Relaxed surfaces of MgMo2O4 (Fd-3m)

Miller indices refer to the conventional cell with roughly a = 9.0 Å. A slab's termination, or an adsorbate's site, needn't be the most stable one. Unless it was free, the lattice is the bulk crystal's, which may come from another functional.

A (111) slab (8 Mg, 16 Mo and 32 O atoms), relaxed in r2SCAN+U:
56
Lattice="6.1805 0 0 0 10.8096 0 0 0 24.7212" pbc="T T F"
Mo 0.045 1.934 5.95
Mg 0.238 5.501 7.107
Mg 3.312 0.061 7.196
O 0.215 3.566 7.187
O 1.701 1.032 7.293
O 4.948 1.051 7.266
O 3.218 3.673 7.508
O 4.827 6.364 7.495
O 3.204 9.027 7.479
O 0.192 9.089 7.52
O 1.791 6.481 7.562
Mo 1.775 8.172 8.5
Mo 0.248 0.068 8.568
Mo 1.706 2.756 8.575
Mo 4.81 2.838 8.555
Mo 3.325 5.47 8.595
Mo 4.808 8.139 8.567
O 0.132 1.865 9.744
O 4.852 10.015 9.741
O 3.284 1.998 9.816
O 1.74 4.512 9.801
O 3.25 7.275 9.769
O 0.267 7.428 9.818
O 1.694 9.905 9.792
O 4.778 4.489 9.866
Mg 3.269 0.106 10.528
Mg 0.183 5.533 10.499
Mo 3.223 3.726 11.146
Mo 0.134 9.149 11.075
Mg 0.178 1.96 11.694
Mg 3.274 7.341 11.722
O 0.194 0.067 12.406
O 4.783 2.97 12.43
O 3.357 5.447 12.404
O 1.688 8.386 12.356
O 4.831 8.363 12.419
O 3.223 0.2 12.478
O 1.762 2.859 12.481
O 0.159 5.6 12.452
Mo 0.234 7.405 13.626
Mo 4.797 10.118 13.646
Mo 3.339 1.998 13.654
Mo 1.716 4.735 13.653
Mo 4.865 4.702 13.722
Mo 1.721 10.036 13.666
O 0.114 3.846 14.741
O 3.282 3.787 14.702
O 4.881 6.394 14.658
O 1.733 6.51 14.727
O 0.129 9.201 14.714
O 4.794 1.033 14.926
O 1.859 1.014 14.956
Mg 0.224 2.004 15.024
O 3.307 9.308 15.034
Mg 3.326 7.373 15.113
Mo 3.137 0.129 16.27

A (111) slab with H2O added as an adsorbate (2 H, 8 Mg, 16 Mo and 33 O atoms), relaxed in r2SCAN+U with the first 17 atoms held:
59
Lattice="6.1805 0 0 0 10.8096 0 0 0 24.7212" pbc="T T F"
Mo 0.045 1.934 5.95
Mg 0.238 5.501 7.107
Mg 3.312 0.061 7.196
O 0.215 3.566 7.187
O 1.701 1.032 7.293
O 4.948 1.051 7.266
O 3.218 3.673 7.508
O 4.827 6.364 7.495
O 3.204 9.027 7.479
O 0.192 9.089 7.52
O 1.791 6.481 7.562
Mo 1.775 8.172 8.5
Mo 0.248 0.068 8.568
Mo 1.706 2.756 8.575
Mo 4.81 2.838 8.555
Mo 3.325 5.47 8.595
Mo 4.808 8.139 8.567
O 0.131 1.862 9.753
O 3.284 1.999 9.81
O 1.722 4.528 9.774
O 3.25 7.276 9.775
O 0.269 7.43 9.819
O 1.693 9.903 9.796
O 4.865 10.007 9.753
O 4.781 4.497 9.851
Mg 3.27 0.104 10.497
Mg 0.175 5.535 10.482
Mo 3.207 3.75 11.114
Mo 0.15 9.145 11.099
Mg 0.16 1.933 11.732
Mg 3.264 7.325 11.728
O 0.196 0.04 12.42
O 1.745 2.893 12.421
O 4.748 2.975 12.372
O 3.321 5.434 12.431
O 0.135 5.583 12.443
O 4.848 8.319 12.435
O 1.682 8.361 12.406
O 3.213 0.164 12.454
Mo 3.287 2.01 13.579
Mo 0.221 7.316 13.617
Mo 4.736 10.092 13.615
Mo 4.863 4.625 13.724
Mo 1.67 4.703 13.667
Mo 1.781 10.06 13.713
O 4.817 1.055 14.746
O 0.09 3.734 14.72
O 3.247 3.755 14.691
O 4.867 6.332 14.658
O 1.678 6.46 14.791
O 0.133 9.161 14.817
O 3.314 9.254 14.899
O 1.911 1.017 14.976
Mg 3.299 7.353 15.03
Mg 0.241 1.959 15.46
H 0.077 9.135 15.775
Mo 3.583 1.068 16.356
O 5.558 1.502 17.211
H 5.609 1.997 18.029

A (111) slab (8 Mg, 16 Mo and 32 O atoms), relaxed in r2SCAN+U with the first 17 atoms held:
56
Lattice="6.1805 0 0 0 10.8096 0 0 0 24.7212" pbc="T T F"
Mo 0.045 1.934 5.95
Mg 0.238 5.501 7.107
Mg 3.312 0.061 7.196
O 0.215 3.566 7.187
O 1.701 1.032 7.293
O 4.948 1.051 7.266
O 3.218 3.673 7.508
O 4.827 6.364 7.495
O 3.204 9.027 7.479
O 0.192 9.089 7.52
O 1.791 6.481 7.562
Mo 1.775 8.172 8.5
Mo 0.248 0.068 8.568
Mo 1.706 2.756 8.575
Mo 4.81 2.838 8.555
Mo 3.325 5.47 8.595
Mo 4.808 8.139 8.567
O 0.131 1.864 9.748
O 4.849 10.015 9.737
O 3.285 1.995 9.809
O 1.726 4.522 9.791
O 3.249 7.275 9.775
O 0.27 7.419 9.806
O 1.694 9.905 9.795
O 4.781 4.494 9.864
Mg 3.268 0.109 10.522
Mg 0.176 5.538 10.496
Mo 3.213 3.725 11.125
Mo 0.136 9.143 11.063
Mg 0.148 1.926 11.719
Mg 3.241 7.306 11.727
O 0.165 0.032 12.377
O 1.747 2.868 12.433
O 4.755 2.979 12.409
O 3.309 5.421 12.425
O 4.88 8.24 12.409
O 1.631 8.31 12.375
O 3.225 0.158 12.473
O 0.117 5.673 12.476
Mo 3.279 1.964 13.641
Mo 1.66 4.665 13.627
Mo 4.762 10.041 13.618
Mo 4.841 4.654 13.723
Mo 0.204 7.392 13.671
Mo 1.718 10.034 13.692
O 0.07 3.749 14.715
O 3.23 3.778 14.66
O 4.837 6.371 14.658
O 1.629 6.512 14.67
O 0.113 9.058 14.699
O 1.839 0.987 14.847
O 4.76 0.967 14.874
O 3.274 9.251 14.898
Mg 3.273 7.368 15.116
Mg 0.224 1.922 15.245
Mo 3.605 0.416 16.482

A (111) slab with NH3 added as an adsorbate (3 H, 8 Mg, 16 Mo, 1 N and 32 O atoms), relaxed in r2SCAN+U with the first 17 atoms held:
60
Lattice="6.1805 0 0 0 10.8096 0 0 0 24.7212" pbc="T T F"
Mo 0.045 1.934 5.95
Mg 0.238 5.501 7.107
Mg 3.312 0.061 7.196
O 0.215 3.566 7.187
O 1.701 1.032 7.293
O 4.948 1.051 7.266
O 3.218 3.673 7.508
O 4.827 6.364 7.495
O 3.204 9.027 7.479
O 0.192 9.089 7.52
O 1.791 6.481 7.562
Mo 1.775 8.172 8.5
Mo 0.248 0.068 8.568
Mo 1.706 2.756 8.575
Mo 4.81 2.838 8.555
Mo 3.325 5.47 8.595
Mo 4.808 8.139 8.567
O 0.13 1.867 9.735
O 4.852 10.016 9.736
O 3.284 2.004 9.82
O 1.746 4.508 9.814
O 3.25 7.274 9.769
O 0.267 7.422 9.818
O 1.69 9.902 9.792
O 4.776 4.486 9.874
Mg 3.268 0.103 10.517
Mg 0.183 5.532 10.512
Mo 0.132 9.146 11.08
Mo 3.226 3.726 11.158
Mg 0.168 1.962 11.673
Mg 3.26 7.342 11.724
O 0.18 0.076 12.384
O 3.328 5.444 12.423
O 1.675 8.368 12.357
O 4.82 8.358 12.425
O 3.218 0.222 12.456
O 1.727 2.899 12.484
O 4.8 2.983 12.457
O 0.133 5.597 12.473
Mo 3.284 2.006 13.622
Mo 0.23 7.415 13.641
Mo 4.783 10.122 13.629
Mo 4.835 4.726 13.742
Mo 1.685 4.766 13.689
Mo 1.721 10.059 13.674
O 4.852 6.416 14.671
O 0.116 9.215 14.703
O 1.807 1.041 14.804
O 3.248 3.785 14.751
O 0.076 3.877 14.792
O 1.747 6.543 14.754
O 4.75 1.038 14.932
Mg 0.203 2.009 14.854
Mg 3.326 7.476 15.1
O 3.298 9.402 15.065
Mo 3.39 0.316 16.325
H 3.315 3.06 16.326
N 3.43 2.447 17.175
H 4.322 2.704 17.584
H 2.725 2.729 17.847

A (111) slab with NH3 added as an adsorbate (3 H, 8 Mg, 16 Mo, 1 N and 32 O atoms, net moment 2 μB), relaxed in r2SCAN+U with the first 17 atoms held:
60
Lattice="6.1805 0 0 0 10.8096 0 0 0 24.7212" pbc="T T F"
Mo 0.045 1.934 5.95
Mg 0.238 5.501 7.107
Mg 3.312 0.061 7.196
O 0.215 3.566 7.187
O 1.701 1.032 7.293
O 4.948 1.051 7.266
O 3.218 3.673 7.508
O 4.827 6.364 7.495
O 3.204 9.027 7.479
O 0.192 9.089 7.52
O 1.791 6.481 7.562
Mo 1.775 8.172 8.5
Mo 0.248 0.068 8.568
Mo 1.706 2.756 8.575
Mo 4.81 2.838 8.555
Mo 3.325 5.47 8.595
Mo 4.808 8.139 8.567
O 0.13 1.868 9.737
O 4.85 10.017 9.736
O 3.284 2.002 9.819
O 1.745 4.51 9.811
O 3.25 7.274 9.77
O 0.267 7.425 9.818
O 1.692 9.903 9.79
O 4.777 4.486 9.873
Mg 3.266 0.104 10.521
Mg 0.183 5.534 10.507
Mo 0.131 9.15 11.078
Mo 3.224 3.725 11.154
Mg 0.166 1.962 11.677
Mg 3.262 7.344 11.725
O 0.178 0.079 12.389
O 3.33 5.445 12.414
O 1.675 8.372 12.355
O 4.824 8.36 12.417
O 3.21 0.217 12.463
O 1.734 2.889 12.478
O 4.787 2.97 12.463
O 0.132 5.595 12.466
Mo 3.278 1.996 13.639
Mo 0.228 7.413 13.637
Mo 4.78 10.116 13.631
Mo 4.834 4.723 13.737
Mo 1.687 4.76 13.677
Mo 1.713 10.05 13.672
O 3.25 3.785 14.742
O 4.852 6.411 14.661
O 1.739 6.529 14.747
O 0.113 9.208 14.707
O 1.779 1.042 14.83
O 0.077 3.879 14.78
Mg 0.171 2.014 14.886
O 4.741 1.023 14.963
O 3.29 9.365 15.033
Mg 3.318 7.447 15.122
Mo 3.271 0.311 16.237
H 3.253 3.062 16.357
N 3.254 2.406 17.175
H 4.07 2.623 17.736
H 2.455 2.642 17.751

A (111) slab with NH3 added as an adsorbate (3 H, 8 Mg, 16 Mo, 1 N and 32 O atoms), relaxed in r2SCAN+U with the first 17 atoms held:
60
Lattice="6.1805 0 0 0 10.8096 0 0 0 24.7212" pbc="T T F"
Mo 0.045 1.934 5.95
Mg 0.238 5.501 7.107
Mg 3.312 0.061 7.196
O 0.215 3.566 7.187
O 1.701 1.032 7.293
O 4.948 1.051 7.266
O 3.218 3.673 7.508
O 4.827 6.364 7.495
O 3.204 9.027 7.479
O 0.192 9.089 7.52
O 1.791 6.481 7.562
Mo 1.775 8.172 8.5
Mo 0.248 0.068 8.568
Mo 1.706 2.756 8.575
Mo 4.81 2.838 8.555
Mo 3.325 5.47 8.595
Mo 4.808 8.139 8.567
O 0.13 1.867 9.736
O 4.851 10.016 9.735
O 3.284 2.004 9.819
O 1.746 4.509 9.812
O 3.25 7.273 9.77
O 0.267 7.423 9.818
O 1.69 9.901 9.792
O 4.778 4.487 9.873
Mg 3.267 0.103 10.517
Mg 0.184 5.533 10.512
Mo 0.13 9.147 11.08
Mo 3.226 3.728 11.156
Mg 0.167 1.962 11.674
Mg 3.258 7.343 11.723
O 0.173 0.076 12.386
O 3.326 5.445 12.421
O 1.673 8.368 12.358
O 4.818 8.361 12.425
O 3.211 0.22 12.456
O 1.727 2.901 12.477
O 4.798 2.982 12.458
O 0.136 5.6 12.472
Mo 3.277 2.005 13.622
Mo 0.227 7.418 13.641
Mo 4.775 10.122 13.632
Mo 4.837 4.725 13.741
Mo 1.685 4.765 13.689
Mo 1.715 10.058 13.675
O 3.252 3.784 14.749
O 4.85 6.416 14.669
O 0.11 9.217 14.706
O 1.797 1.043 14.804
O 0.076 3.875 14.792
O 1.742 6.539 14.755
O 4.732 1.038 14.942
Mg 0.188 2.004 14.864
Mg 3.322 7.471 15.099
O 3.29 9.395 15.063
Mo 3.371 0.309 16.328
H 3.314 3.048 16.331
N 3.365 2.436 17.187
H 4.209 2.702 17.683
H 2.594 2.707 17.786

A (111) slab (8 Mg, 16 Mo and 32 O atoms), relaxed in r2SCAN+U with the first 17 atoms held:
56
Lattice="6.1805 0 0 0 10.8096 0 0 0 24.7212" pbc="T T F"
Mo 0.045 1.934 5.95
Mg 0.238 5.501 7.107
Mg 3.312 0.061 7.196
O 0.215 3.566 7.187
O 1.701 1.032 7.293
O 4.948 1.051 7.266
O 3.218 3.673 7.508
O 4.827 6.364 7.495
O 3.204 9.027 7.479
O 0.192 9.089 7.52
O 1.791 6.481 7.562
Mo 1.775 8.172 8.5
Mo 0.248 0.068 8.568
Mo 1.706 2.756 8.575
Mo 4.81 2.838 8.555
Mo 3.325 5.47 8.595
Mo 4.808 8.139 8.567
O 0.132 1.866 9.745
O 4.849 10.017 9.738
O 3.284 1.999 9.815
O 1.74 4.514 9.799
O 3.25 7.275 9.77
O 0.267 7.426 9.817
O 1.689 9.901 9.795
O 4.781 4.489 9.864
Mg 3.265 0.106 10.526
Mg 0.183 5.533 10.5
Mo 3.223 3.728 11.142
Mo 0.128 9.146 11.074
Mg 0.163 1.962 11.697
Mg 3.254 7.341 11.723
O 0.16 0.066 12.401
O 4.764 2.958 12.446
O 3.33 5.446 12.409
O 1.668 8.373 12.358
O 4.811 8.376 12.422
O 3.201 0.197 12.474
O 1.757 2.872 12.46
O 0.135 5.597 12.453
Mo 0.218 7.402 13.629
Mo 4.773 10.11 13.636
Mo 3.271 1.992 13.66
Mo 1.688 4.736 13.661
Mo 4.839 4.697 13.722
Mo 1.692 10.049 13.675
O 0.08 3.829 14.744
O 3.252 3.784 14.704
O 4.862 6.389 14.661
O 1.717 6.512 14.735
O 0.098 9.201 14.715
O 1.778 1.025 14.854
O 4.704 1 15.045
O 3.279 9.311 15.044
Mg 0.169 1.987 15.051
Mg 3.315 7.373 15.122
Mo 3.342 0.116 16.294

A (111) slab (12 Mg, 24 Mo and 48 O atoms), relaxed in r2SCAN+U:
84
Lattice="6.1805 0 0 0 10.8096 0 0 0 29.7918" pbc="T T F"
Mo 1.024 1.902 7.247
Mg 0.98 5.459 8.442
Mg 4.023 0.042 8.504
O 2.37 1.018 8.512
O 0.943 3.521 8.491
O 5.637 0.997 8.692
O 3.94 3.627 8.845
O 5.559 6.32 8.82
O 3.923 9.009 8.809
O 2.529 6.452 8.878
O 0.913 9.051 8.853
Mo 2.502 8.136 9.828
Mo 0.936 0.031 9.9
Mo 2.422 2.723 9.913
Mo 5.548 2.78 9.868
Mo 4.053 5.434 9.919
Mo 5.527 8.097 9.891
O 0.863 1.825 11.093
O 4.004 1.948 11.125
O 2.437 4.477 11.098
O 3.976 7.239 11.107
O 0.991 7.375 11.133
O 2.429 9.869 11.111
O 5.591 9.963 11.088
O 5.505 4.458 11.18
Mg 4.001 0.067 11.844
Mg 0.892 5.494 11.827
Mo 3.939 3.687 12.423
Mo 0.877 9.098 12.393
Mg 0.888 1.901 13.067
Mg 3.995 7.305 13.072
O 0.916 0.002 13.699
O 5.459 2.886 13.722
O 4.006 5.406 13.701
O 2.383 8.292 13.711
O 3.946 0.135 13.805
O 2.493 2.849 13.779
O 0.857 5.545 13.803
O 5.605 8.279 13.751
Mo 2.431 4.649 14.948
Mo 5.523 10.059 14.949
Mo 4.019 1.921 14.982
Mo 5.521 4.608 15.001
Mo 0.929 7.335 14.967
Mo 2.432 10.006 15
O 3.947 3.711 16.146
O 0.856 9.12 16.144
O 2.514 0.977 16.198
O 5.473 0.964 16.238
O 0.916 3.85 16.248
O 2.37 6.37 16.227
O 5.584 6.407 16.171
O 4.006 9.254 16.251
Mg 0.905 1.951 16.876
Mg 3.979 7.354 16.883
Mo 0.85 5.569 17.527
Mo 3.967 0.158 17.555
Mg 3.983 3.762 18.122
Mg 0.91 9.187 18.106
O 4.079 1.881 18.816
O 0.884 2.016 18.842
O 2.415 4.797 18.771
O 0.913 7.307 18.826
O 5.518 10.194 18.838
O 5.529 4.777 18.85
O 3.953 7.429 18.857
O 2.5 10.103 18.86
Mo 0.963 3.819 20.031
Mo 5.512 6.53 20.037
Mo 4.023 9.225 20.048
Mo 5.591 1.119 20.12
Mo 2.434 1.158 20.058
Mo 2.458 6.475 20.083
O 0.83 0.245 21.139
O 4.002 0.204 21.095
O 5.619 2.801 21.071
O 2.466 2.933 21.133
O 0.85 5.627 21.105
O 2.539 8.263 21.255
O 5.452 8.234 21.439
Mg 0.923 9.212 21.444
Mg 4.069 3.79 21.51
O 4.033 5.727 21.455
Mo 4.101 7.35 22.697

A (311) slab (16 Mg, 32 Mo and 64 O atoms, net moment 2 μB), relaxed in r2SCAN+U with the first 42 atoms held:
112
Lattice="10.8096 0 0 -3.7419 11.8762 0 0 0 25.1353" pbc="T T F"
O 7.302 3.756 10.676
O 5.431 9.694 10.676
Mg 6.366 0.232 10.949
Mg 4.495 6.17 10.949
Mo 9.022 2.634 11.295
Mo 3.659 2.685 11.264
Mo 8.107 5.648 11.31
Mo 1.788 8.623 11.264
Mo 7.151 8.572 11.295
Mo 6.236 11.586 11.31
Mg 0.909 5.088 11.609
Mg -0.962 11.026 11.609
O 0.008 1.606 11.856
O -0.976 4.528 11.915
O -1.863 7.544 11.856
O -2.847 10.466 11.915
O 5.379 1.621 11.977
O 4.55 4.487 12.011
O 3.508 7.56 11.977
O 2.679 10.425 12.011
Mo 6.34 3.445 12.568
Mo 4.469 9.383 12.568
O 2.847 2.369 13.231
O 8.13 2.473 13.238
O 7.267 5.264 13.245
O 0.976 8.307 13.231
O 6.259 8.411 13.238
O 5.396 11.202 13.245
O 1.897 5.364 13.315
O 0.026 11.303 13.315
Mg 0.962 1.84 13.588
Mg -0.909 7.778 13.588
Mo 4.573 1.318 13.949
Mo 3.617 4.243 13.933
Mo 9.063 4.293 13.902
Mo 2.702 7.256 13.949
Mo 1.746 10.181 13.933
Mo 7.192 10.231 13.902
Mg 8.185 0.758 14.248
Mg 6.314 6.696 14.248
O 5.413 3.214 14.495
O 3.542 9.152 14.495
Mo 6.254 0.013 7.65
O 4.329 11.172 7.932
O 6.389 5.178 8.023
O 5.576 8.103 8.005
O 7.204 1.912 8.054
O 1.947 2.141 8.105
O 0.951 5.109 8.134
O 0.125 8.095 8.108
O -1.008 11.012 8.099
Mo 3.465 0.967 8.646
Mo 8.939 1.041 8.631
Mg -0.819 4.653 8.63
Mo 6.829 6.873 8.571
Mo 0.743 9.951 8.609
Mg -2.732 10.409 8.602
Mo 2.642 4.086 8.751
Mo 1.771 6.907 8.751
Mg 6.294 3.445 8.904
Mg 4.443 9.398 8.897
O 4.388 2.879 9.26
O 8.809 6.023 9.318
O 2.551 8.876 9.287
O 6.997 11.856 9.317
O -0.892 2.849 9.362
O 3.449 5.861 9.357
O 8.029 8.641 9.36
O 1.511 11.851 9.362
Mo 0.906 1.81 9.9
Mo -0.94 7.77 9.9
O 8.26 0.75 10.564
O 2.752 0.866 10.575
O 1.832 3.612 10.599
O 6.382 6.7 10.591
O 0.854 6.804 10.601
O 0.013 9.619 10.574
O 6.293 0.186 14.575
O -0.039 3.217 14.627
O -0.78 6.079 14.638
O 4.402 6.129 14.572
O -1.885 9.188 14.627
O 1.004 0.172 14.666
Mo 1.025 5.057 15.249
Mo -0.922 10.999 15.249
O 7.426 6.985 15.839
O 6.415 9.942 15.845
O 3.803 0.932 15.925
O 9.254 1.102 15.889
O 8.297 3.942 15.861
O 2.807 4.114 15.914
O 1.985 6.81 15.923
O 0.874 9.985 15.897
Mg 4.557 9.323 16.232
Mg 6.406 3.403 16.259
Mo -1.779 5.885 16.453
Mo -2.677 8.809 16.515
Mo 1.914 11.829 16.524
Mo -0.673 2.995 16.575
Mo 4.033 5.889 16.604
Mg 0.749 8.16 16.597
Mo -3.586 11.816 16.609
Mg 2.669 2.331 16.651
O 0.907 1.824 17.145
O -0.003 4.826 17.054
O 4.512 7.601 17.072
O -1.032 7.7 17.082
O -1.919 10.742 17.056
O 6.534 1.652 17.169
O 5.302 4.721 17.199
O 3.57 10.766 17.214
Mo 8.326 0.54 17.536

A (100) slab (8 Mg, 16 Mo and 32 O atoms, net moment 2 μB), relaxed in r2SCAN+U with the first 28 atoms held:
56
Lattice="6.1805 0 0 0 6.1805 0 0 0 31.2824" pbc="T T F"
Mg 4.635 0 11.724
Mo 1.509 1.545 12.833
O 0.056 3.121 12.758
O 3.034 3.06 12.758
Mo 1.581 4.635 12.833
O 3.034 0.03 12.907
O 0.056 6.15 12.907
Mg 4.635 3.09 13.941
Mo 0 0.036 15.05
O 1.575 1.489 14.976
O 1.515 4.691 14.976
Mo 3.09 6.144 15.05
O 4.605 1.489 15.124
O 4.666 4.691 15.124
Mg 1.545 3.09 16.158
O 3.146 0.03 17.193
O 6.125 6.15 17.193
Mo 4.672 1.545 17.267
O 3.146 3.06 17.341
O 6.125 3.121 17.341
Mo 4.599 4.635 17.267
Mg 1.545 0 18.375
O 4.605 1.601 19.41
O 4.666 4.579 19.41
Mo 0 3.054 19.484
Mo 3.09 3.126 19.484
O 1.575 1.601 19.558
O 1.515 4.579 19.558
Mg 1.543 3.183 7.443
Mo 4.648 1.423 8.447
Mo 4.619 4.714 8.413
O 3.171 6.177 8.407
O 6.096 6.156 8.401
O 3.179 3.055 8.497
O 6.087 3.096 8.495
Mg 1.542 0.01 9.486
O 4.601 1.603 10.511
O 4.664 4.584 10.502
Mo 3.085 3.132 10.613
Mo 6.178 3.057 10.612
O 1.574 1.613 10.699
O 1.51 4.575 10.694
Mg 4.656 0 20.581
O 0.056 3.125 21.636
O 3.05 3.056 21.623
Mo 1.516 1.562 21.714
Mo 1.596 4.619 21.707
O 3.05 0.029 21.776
O 0.065 6.15 21.794
Mg 4.635 3.097 22.88
O 1.664 1.317 23.783
O 1.608 4.894 23.789
Mo 3.198 6.171 23.813
Mo 6.175 0.039 23.851
O 4.566 1.407 23.904
O 4.592 4.794 23.899

A (311) slab (16 Mg, 32 Mo and 64 O atoms, net moment 2 μB), relaxed in r2SCAN+U with the first 46 atoms held:
112
Lattice="10.8096 0 0 -3.7419 11.8762 0 0 0 24.4723" pbc="T T F"
Mg 0.962 5.057 10.286
Mg -0.909 10.995 10.286
Mo 5.488 1.521 10.632
Mo 0.125 1.572 10.601
Mo 4.573 4.534 10.647
Mo -1.746 7.51 10.601
Mo 3.617 7.459 10.632
Mo 2.702 10.472 10.647
Mg 8.185 3.974 10.946
Mg 6.314 9.912 10.946
O 7.284 0.492 11.193
O 5.413 6.43 11.193
O 1.845 0.508 11.314
O 1.016 3.373 11.348
O 6.299 3.414 11.252
O -0.026 6.446 11.314
O -0.854 9.311 11.348
O 4.428 9.352 11.252
Mo 2.806 2.332 11.905
Mo 0.935 8.27 11.905
O 10.123 1.255 12.568
O 4.596 1.359 12.575
O 3.734 4.15 12.583
O 8.252 7.193 12.568
O 2.725 7.297 12.575
O 1.863 10.088 12.583
O 9.173 4.251 12.652
O 7.302 10.189 12.652
Mg 8.237 0.727 12.925
Mg 6.366 6.665 12.925
Mo 5.53 3.18 13.24
Mo 3.659 9.118 13.24
Mo 1.04 0.204 13.286
Mo 0.083 3.129 13.27
Mo -0.831 6.142 13.286
Mo -1.788 9.067 13.27
Mg 2.78 5.582 13.585
Mg 0.909 11.52 13.585
O 1.879 2.1 13.832
O 0.008 8.038 13.832
O 0.895 5.022 13.891
O -0.976 10.961 13.891
O 7.25 2.116 13.953
O 6.421 4.981 13.986
O 5.379 8.054 13.953
O 4.55 10.919 13.986
O 3.924 1.036 7.332
O 1.042 10.028 7.297
O 2.951 4.118 7.357
O 2.121 6.959 7.395
O 9.304 1.062 7.512
O 7.438 6.958 7.523
O 8.213 3.972 7.557
O 6.351 9.895 7.576
Mo 1.459 11.712 7.893
Mg 6.44 3.433 7.969
Mo 3.257 5.739 7.962
Mg 4.577 9.372 7.992
Mo -0.858 2.968 8.11
Mo -1.732 5.773 8.113
Mo -2.726 8.884 8.123
Mo -3.627 11.725 8.112
Mg 2.819 2.297 8.27
Mg 0.917 8.369 8.266
O 0.943 1.823 8.631
O 0.028 4.788 8.625
O 5.224 4.883 8.602
O -0.914 7.742 8.635
O 6.366 1.621 8.696
O 4.455 7.495 8.651
O -1.925 10.697 8.684
O 3.421 10.804 8.659
Mo 8.207 0.702 9.23
Mo 6.329 6.619 9.225
O 2.831 5.586 9.877
O 0.98 11.529 9.913
O 9.135 2.528 9.96
O 3.772 2.665 10.018
O 8.128 5.695 9.952
O 7.241 8.432 9.961
O 1.912 8.57 10.015
O 6.26 11.636 9.962
Mo 8.248 3.966 14.573
Mo 6.35 9.873 14.574
O 5.725 0.009 15.225
O 4.804 2.876 15.208
O -0.777 2.962 15.226
O -1.604 5.752 15.24
O 3.876 5.89 15.171
O 2.895 8.836 15.182
O -2.644 8.917 15.236
O -3.484 11.687 15.254
Mg 2.9 2.344 15.607
Mg 1.038 8.232 15.596
Mo -1.615 10.755 15.845
Mo 6.607 1.9 15.909
Mo 0.32 4.793 15.869
Mo 5.55 4.792 15.947
Mg 8.041 7.121 15.941
Mo 4.639 7.759 15.95
Mo 3.682 10.706 15.943
Mg 9.914 1.186 15.964
O 7.292 3.731 16.429
O 6.301 6.643 16.443
O 5.371 9.657 16.414
O 3.001 0.58 16.501
O 8.163 0.708 16.498
O 1.934 3.776 16.523
O 1.099 6.532 16.528
O 0.033 9.679 16.542
Mo 1.042 11.329 16.87
Mo 2.99 5.613 16.957

A (211) slab (12 Mg, 24 Mo and 48 O atoms, net moment 4.6 μB), relaxed in r2SCAN+U with the first 36 atoms held:
84
Lattice="6.1805 0 0 0 15.2133 0 0 0 25.4441" pbc="T T F"
O 3.06 13.997 10.828
Mo 0.036 2.585 10.921
O 0.03 6.299 10.893
Mg 0 8.29 10.921
Mo 3.054 10.191 10.921
Mg 0 12.093 10.921
O 0.03 14.084 10.948
O 3.06 6.386 11.014
O 4.691 1.311 11.743
O 1.489 1.262 11.779
Mo 1.545 5.103 11.842
Mo 4.635 5.162 11.8
O 1.601 8.955 11.899
O 4.579 9.004 11.864
O 6.15 3.879 12.629
Mo 6.144 0.074 12.722
Mg 3.09 1.976 12.722
O 3.121 3.966 12.75
Mo 3.126 7.681 12.722
O 3.121 11.395 12.694
Mg 3.09 13.386 12.722
O 6.15 11.482 12.815
O 1.601 6.406 13.545
O 4.579 6.357 13.58
Mo 4.635 10.199 13.644
Mo 1.545 10.258 13.602
O 1.489 14.1 13.665
O 4.691 14.05 13.701
O 3.06 8.975 14.431
O 0.03 1.278 14.496
Mg 0 3.268 14.523
Mo 3.054 5.17 14.523
Mg 0 7.071 14.523
Mo 0.036 12.776 14.523
O 3.06 1.364 14.616
O 0.03 9.062 14.551
O 6.179 11.371 7.306
O 3.061 11.354 7.454
Mo 0.2 7.748 7.633
Mg 0.025 13.241 7.667
Mo 1.506 10.194 8.141
O 1.487 6.352 8.181
O 4.778 6.441 8.232
Mo 4.647 10.324 8.154
O 4.61 13.908 8.381
O 1.573 13.992 8.518
Mo 6.16 5.249 9.102
Mg 3.129 7.06 9.074
O 6.125 9.04 9.106
O 3.117 9.072 9.111
Mo 3.117 12.709 9.116
O 2.982 1.234 9.32
O 6.173 1.252 9.335
Mg 3.096 3.105 9.491
O 1.551 11.344 9.913
Mo 4.608 0.004 9.99
Mo 1.559 0.063 9.968
O 1.47 3.958 10.041
O 4.604 11.302 9.95
O 4.737 3.918 10.065
Mo 1.568 0.045 15.443
Mo 4.62 0.115 15.434
O 1.418 11.387 15.42
O 4.818 11.407 15.384
O 1.612 3.905 15.514
O 4.593 4.009 15.486
Mg 3.122 12.164 15.981
O 6.145 14.105 16.126
Mo 3.17 2.666 16.347
O 0.026 6.426 16.336
O 3.141 6.383 16.274
Mg 3.076 8.36 16.34
O 3.121 14.06 16.331
Mo 6.18 9.901 16.418
Mo 1.505 5.222 17.127
O 4.669 9.201 17.129
O 1.687 1.322 17.227
Mo 4.753 5.216 17.176
O 1.476 9.162 17.155
O 4.601 1.305 17.263
Mg 0.05 2.206 17.792
O 3.106 4.058 17.857
O 0.049 4.067 18.053
Mo 3.036 0.176 18.275
